Relaxed structures from a DFT study of Ti on S's site in free-standing monolayer 2H-WS2

They can include metastable forms and reference structures, such as a clean host or a free molecule. Learned potentials proposed many of the starting structures, and made any amorphous part.

A slab (S71TiW36, charge -2), relaxed in rev-vdW-DF2:
108
Lattice="19.0394 0 0 -9.5197 16.4886 0 0 0 19" pbc="T T F"
S 0.033 1.812 7.771
S 3.25 1.796 7.822
S 1.575 4.681 7.791
S -7.862 15.526 7.822
S 7.839 15.532 7.79
S 6.365 1.839 7.95
S 15.875 1.831 7.91
S -1.581 4.573 7.91
S 4.772 4.584 7.922
S -0.014 7.376 7.907
S 3.176 7.356 7.921
S 1.577 10.094 7.943
S 4.753 10.08 7.942
S -6.343 12.805 7.949
S 3.153 12.824 7.943
S 6.324 12.808 7.922
S 9.522 12.813 7.922
S -4.733 15.557 7.921
S 4.711 15.56 7.906
S 9.528 1.837 7.978
S 12.701 1.84 7.963
S 7.949 4.576 7.963
S 11.119 4.577 7.983
S 14.287 4.576 7.962
S -3.176 7.316 7.963
S 6.348 7.327 7.962
S 9.532 7.322 7.982
S 12.702 7.319 7.983
S -4.76 10.067 7.978
S -1.593 10.085 7.956
S 7.935 10.076 7.961
S 11.118 10.065 7.963
S -3.181 12.818 7.975
S -0.012 12.831 7.967
S -1.585 15.582 7.975
S 1.576 15.574 7.957
W 1.636 2.789 9.289
W 9.507 16.424 9.288
W 3.176 0.001 9.448
W -1.479 2.686 9.442
W 0.016 5.518 9.448
W 6.335 16.464 9.448
W 6.326 0.01 9.53
W 9.531 0.002 9.548
W 4.74 2.738 9.488
W 14.314 2.74 9.518
W 7.931 2.754 9.545
W -3.149 5.47 9.518
W 3.137 5.503 9.465
W 6.348 5.483 9.523
W -1.584 8.249 9.524
W 7.932 8.245 9.539
W 1.582 8.251 9.502
W 4.746 8.253 9.521
W -3.169 10.982 9.547
W -0.006 10.993 9.534
W 3.17 10.994 9.523
W 6.332 11 9.521
W 9.532 10.999 9.522
W 12.687 10.991 9.545
W -1.595 13.745 9.544
W 1.584 13.745 9.534
W 4.751 13.741 9.503
W -7.933 13.763 9.488
W -4.779 13.753 9.529
W 7.908 13.77 9.465
W 3.17 16.483 9.525
W 11.121 2.744 9.554
W 9.524 5.486 9.555
W 12.714 5.484 9.555
W -4.749 8.233 9.553
W 11.118 8.246 9.554
S 3.054 1.839 11.04
S 15.988 1.794 11.041
S -1.493 4.493 11.041
S 1.535 4.509 11
S -7.998 15.675 11.038
S 7.969 15.653 11
S 6.311 1.843 11.099
S 9.521 1.833 11.124
S 12.735 1.824 11.107
S 4.716 4.58 11.058
S 7.92 4.58 11.122
S 11.119 4.574 11.131
S 14.324 4.554 11.113
S -3.146 7.296 11.107
S 0.008 7.311 11.075
S 3.153 7.31 11.078
S 6.328 7.321 11.096
S 9.518 7.33 11.12
S 12.705 7.32 11.131
S -4.761 10.075 11.123
S -1.579 10.068 11.117
S 1.587 10.068 11.099
S 4.754 10.08 11.102
S 7.93 10.096 11.095
S 11.1 10.088 11.122
S -3.193 12.83 11.11
S -0.002 12.826 11.111
S 3.18 12.828 11.099
S -6.374 12.85 11.099
S 6.352 12.851 11.078
S 9.498 12.864 11.057
S -4.799 15.595 11.09
S -1.602 15.587 11.11
S 1.597 15.57 11.118
S 4.778 15.573 11.076
Ti 0.518 1.53 11.229
